Relaxed surfaces of DyAsO4 (I41/amd)

Miller indices refer to the conventional cell with roughly a = 7.0 Å, c = 6.3 Å. A slab's termination, or an adsorbate's site, needn't be the most stable one. Unless it was free, the lattice is the bulk crystal's, which may come from another functional.

A (101) slab (6 As, 6 Dy and 24 O atoms), relaxed in r2SCAN:
36
Lattice="5.8975 0 0 -1.6739 5.655 0 0 0 28.2467" pbc="T T F"
O 3.118 2.575 7.929
O -1.146 4.762 7.929
Dy 1.538 1.053 7.999
O 1.653 5.373 8.413
O -0.119 2.291 8.715
As 4.399 3.322 8.702
As 1.508 5.481 10.061
O 1.803 0.856 10.172
O 4.22 3.455 10.398
O 4.507 0.445 10.895
O 1.291 4.035 10.895
Dy 0.152 2.089 11.207
Dy 3.161 4.246 12.359
O 0.509 0.223 12.742
O 2.042 2.276 12.742
O 4.988 2.882 13.029
As 1.876 0.801 13.536
O 1.553 5.447 13.504
As 4.819 3.008 14.71
O 3.469 4.016 14.743
O 1.708 0.927 15.218
O 4.654 1.533 15.505
O 0.289 3.585 15.505
Dy 1.861 5.217 15.888
Dy 0.646 1.72 17.039
O 2.189 3.364 17.352
O 3.731 5.429 17.352
O 2.476 0.353 17.848
O 4.893 2.953 18.075
As 3.514 3.982 18.186
As 2.297 0.487 19.545
O 0.917 1.517 19.531
O 3.369 4.091 19.834
Dy -0.74 2.755 20.248
O 3.578 1.234 20.318
O 0.27 4.701 20.318
